Relaxed crystal structures

ZnAl2SnO5 (I4mm), relaxed in r2SCAN+rVV10:
{"group": "I4mm", "cell": {"a": 3.678, "c": 17.297}, "sites": [["Zn", "2a", 0, 0, 0], ["Al", "2a", 0, 0, 0.3316], ["Al", "2a", 0, 0, 0.5324], ["Sn", "2a", 0, 0, 0.7221], ["O", "2a", 0, 0, 0.4291], ["O", "4b", 0, 0.5, 0.0458], ["O", "4b", 0, 0.5, 0.2929]]}

ZnAl2SnO5 (C2/m), relaxed in r2SCAN+rVV10:
{"group": "C2/m", "cell": {"a": 25.774, "b": 5.599, "c": 5.727, "beta": 88.65}, "sites": [["Al", "2a", 0, 0, 0], ["Al", "2c", 0, 0, 0.5], ["O", "8j", 0.0045, 0.2215, 0.2505], ["Zn", "4i", 0.5397, 0, 0.7317], ["Al", "8j", 0.0791, 0.2527, 0.2475], ["O", "4i", 0.5809, 0, 0.0171], ["O", "4i", 0.5831, 0, 0.4561], ["O", "4i", 0.0746, 0, 0.0203], ["O", "4i", 0.0746, 0, 0.4628], ["Zn", "4i", 0.1158, 0, 0.7282], ["Al", "4i", 0.6498, 0, -0.0276], ["O", "8j", 0.1671, 0.2633, 0.7648], ["O", "8j", 0.156, 0.265, 0.2098], ["Sn", "4i", 0.6961, 0, 0.4793], ["Sn", "4i", 0.2045, 0, 0.0348]]}

ZnAl2SnO5 (C2/m), relaxed in r2SCAN+rVV10:
{"group": "C2/m", "cell": {"a": 25.017, "b": 5.727, "c": 5.699, "beta": 89.05}, "sites": [["Al", "2a", 0, 0, 0], ["Al", "2c", 0, 0, 0.5], ["O", "8j", 0.0057, 0.2152, 0.2527], ["Zn", "4i", 0.5378, 0, 0.7404], ["Al", "8j", 0.0816, 0.2589, 0.2497], ["O", "4i", 0.5766, 0, 0.0314], ["O", "4i", 0.5844, 0, 0.4671], ["O", "4i", 0.0774, 0, 0.003], ["O", "4i", 0.0776, 0, 0.4763], ["Al", "4i", 0.1177, 0, 0.7303], ["Zn", "4i", 0.654, 0, -0.0393], ["O", "8j", 0.1639, 0.231, 0.7527], ["O", "8j", 0.1573, 0.2511, 0.23], ["Sn", "4i", 0.6941, 0, 0.477], ["Sn", "4i", 0.2065, 0, 0.0539]]}

ZnAl2SnO5 (C2/m), relaxed in r2SCAN+rVV10:
{"group": "C2/m", "cell": {"a": 51.216, "b": 5.612, "c": 5.671, "beta": 89.39}, "sites": [["Al", "2a", 0, 0, 0], ["Al", "2c", 0, 0, 0.5], ["O", "8j", 0.0025, 0.2241, 0.2499], ["Zn", "4i", 0.5201, 0, 0.7471], ["Al", "8j", 0.0398, 0.25, 0.2465], ["O", "4i", 0.5421, 0, 0.0224], ["O", "4i", 0.5424, 0, 0.4692], ["O", "4i", 0.0373, 0, 0.0227], ["O", "4i", 0.0373, 0, 0.4701], ["Zn", "4i", 0.0597, 0, 0.7438], ["Al", "4i", 0.5792, 0, -0.0092], ["Al", "4i", 0.5798, 0, 0.492], ["O", "8j", 0.0821, 0.2773, 0.7419], ["O", "8j", 0.0772, 0.2767, 0.2417], ["Zn", "4i", 0.0996, 0, 0.2264], ["Al", "8j", 0.1196, 0.2473, 0.7449], ["O", "4i", 0.1207, 0, 0.5132], ["O", "4i", 0.1216, 0, 0.9542], ["O", "4i", 0.6174, 0, 0.5156], ["O", "4i", 0.6171, 0, 0.9605], ["Zn", "4i", 0.6385, 0, 0.2258], ["Al", "4i", 0.1553, 0, 0.4726], ["O", "8j", 0.1641, 0.2358, 0.2642], ["O", "8j", 0.1584, 0.2349, 0.7126], ["Sn", "4i", 0.1788, 0, -0.0183], ["Sn", "4i", 0.6831, 0, 0.5405], ["Sn", "4i", 0.2292, 0, 0.5023], ["Sn", "4i", 0.7289, 0, 0.003], ["O", "8j", 0.2502, 0.2504, 0.2507]]}

ZnAl2SnO5 (P21), relaxed in r2SCAN+rVV10:
{"group": "P2_1", "cell": {"a": 8.149, "b": 4.971, "c": 6.037, "beta": 84.1}, "sites": [["Sn", "2a", 0.1632, 0.98, 0.0873], ["O", "2a", 0.1987, 0.3551, 0.2262], ["Al", "2a", 0.8865, -0.0144, 0.5132], ["O", "2a", 0.9221, 0.3312, 0.5801], ["Zn", "2a", 0.5801, -0.0142, 0.8632], ["O", "2a", 0.5624, 0.3882, 0.8625], ["Al", "2a", 0.5535, 0.003, 0.3601], ["O", "2a", 0.5247, 0.3518, 0.3891], ["O", "2a", 0.239, 0.4444, 0.6984]]}

ZnAl2SnO5 (Cm), relaxed in r2SCAN+rVV10:
{"group": "Cm", "cell": {"a": 9.979, "b": 5.689, "c": 28.68, "beta": 81.89}, "sites": [["Sn", "2a", 0.515, 0, 0.9581], ["Sn", "2a", 0.1965, 0, 0.9403], ["O", "2a", 0.8391, 0, 0.0026], ["O", "4b", 0.0965, 0.2307, 0.9963], ["O", "2a", 0.3307, 0, 1.0022], ["Al", "4b", 0.2442, 0.2547, 0.0361], ["Al", "2a", 0.9868, 0, 0.0359], ["O", "2a", 0.1414, 0, 0.0683], ["O", "4b", 0.8825, 0.2217, 0.076], ["O", "2a", 0.6607, 0, 0.0753], ["Zn", "2a", 0.4672, 0, 0.0976], ["Al", "2a", 0.7916, 0, 0.1186], ["Zn", "2a", 0.1156, 0, 0.1375], ["O", "2a", 0.4396, 0, 0.1662], ["O", "4b", 0.7002, 0.2234, 0.1615], ["O", "2a", 0.9219, 0, 0.1616], ["Al", "4b", 0.8423, 0.2502, 0.2], ["Al", "2a", 0.5921, 0, 0.2], ["O", "2a", 0.7446, 0, 0.234], ["O", "4b", 0.4839, 0.2225, 0.2387], ["O", "2a", 0.2631, 0, 0.239], ["Zn", "2a", 0.0692, 0, 0.2609], ["Al", "2a", 0.3936, 0, 0.2818], ["Zn", "2a", 0.7179, 0, 0.3024], ["O", "2a", 0.0422, 0, 0.3296], ["O", "4b", 0.303, 0.2228, 0.3252], ["O", "2a", 0.524, 0, 0.325], ["Al", "4b", 0.4449, 0.2501, 0.3636], ["Al", "2a", 0.1948, 0, 0.3635], ["O", "2a", 0.3474, 0, 0.3977], ["O", "4b", 0.0865, 0.2224, 0.4022], ["O", "2a", 0.8658, 0, 0.4025], ["Zn", "2a", 0.6719, 0, 0.4243], ["Al", "2a", -0.0037, 0, 0.4455], ["Zn", "2a", 0.3204, 0, 0.4659], ["O", "2a", 0.6447, 0, 0.493], ["O", "4b", 0.9054, 0.2234, 0.4888], ["O", "2a", 0.1268, 0, 0.4888], ["Al", "4b", 0.0479, 0.2522, 0.5274], ["Al", "2a", 0.7959, 0, 0.5267], ["O", "2a", -0.0497, 0, 0.5598], ["O", "4b", 0.1884, 0.2802, 0.5665], ["O", "2a", 0.4692, 0, 0.5668], ["Zn", "2a", 0.2748, 0, 0.5866], ["Al", "2a", 0.5981, 0, 0.613], ["Zn", "2a", -0.1002, 0, 0.6245], ["O", "2a", 0.2457, 0, 0.6535], ["O", "4b", -0.0039, 0.2656, 0.6528], ["O", "2a", 0.7213, 0, 0.6552], ["Sn", "2a", 0.0713, 0, 0.6978], ["Sn", "2a", 0.3819, 0, 0.701], ["O", "4b", 0.3471, 0.2332, 0.8326], ["Sn", "2a", 0.1859, 0, 0.8199], ["Sn", "2a", 0.5103, 0, 0.8235], ["Sn", "2a", 0.7429, 0, 0.7254], ["O", "2a", 0.5363, 0, 0.7472], ["Sn", "2a", 0.8414, 0, 0.884], ["O", "2a", 0.0517, 0, 0.8858]]}

ZnAl2SnO5 (P-3), relaxed in r2SCAN+rVV10:
{"group": "P-3", "cell": {"a": 5.735, "c": 29.177}, "sites": [["Al", "1a", 0, 0, 0], ["Zn", "2d", "2/3", "1/3", 0.0203], ["O", "6g", 0.8523, 0.1477, 0.042], ["O", "2d", "1/3", "2/3", 0.0465], ["Al", "6g", 0.1665, 0.8335, 0.0795], ["O", "2c", 0, 0, 0.1125], ["O", "6g", 0.4816, 0.5184, 0.1171], ["Zn", "2d", "2/3", "1/3", 0.1401], ["Al", "2d", "1/3", "2/3", 0.1587], ["Zn", "2c", 0, 0, 0.1791], ["O", "6g", 0.1853, 0.8147, 0.2005], ["O", "2d", "2/3", "1/3", 0.2075], ["Al", "6g", 0.4955, 0.5046, 0.2389], ["O", "2d", "1/3", "2/3", 0.2717], ["O", "6g", 0.8213, 0.1783, 0.2761], ["Zn", "2c", 0, 0, 0.3043], ["Sn", "2d", "2/3", "1/3", 0.3248], ["O", "2c", 0, 0, 0.3744], ["Sn", "6g", 0.3236, -0.0065, 0.4172], ["O", "6g", 0.2658, 0.2597, 0.4596], ["Al", "1b", 0, 0, 0.5]]}

ZnAl2SnO5 (Pca21), relaxed in r2SCAN+rVV10:
{"group": "Pca2_1", "cell": {"a": 4.942, "b": 15.896, "c": 5.107}, "sites": [["Zn", "4a", 0.0246, 0.054, 0], ["Al", "4a", 0.002, 0.7452, 0.3939], ["Al", "4a", 0.0084, 0.834, 0.9592], ["Sn", "4a", 0.0012, 0.4032, 0.5163], ["O", "4a", 0.0937, 0.0573, 0.3856], ["O", "4a", 0.1202, 0.3631, 0.8924], ["O", "4a", 0.1504, 0.8536, 0.3066], ["O", "4a", 0.1559, 0.7226, 0.0444], ["O", "4a", 0.1947, 0.2092, 0.1711]]}
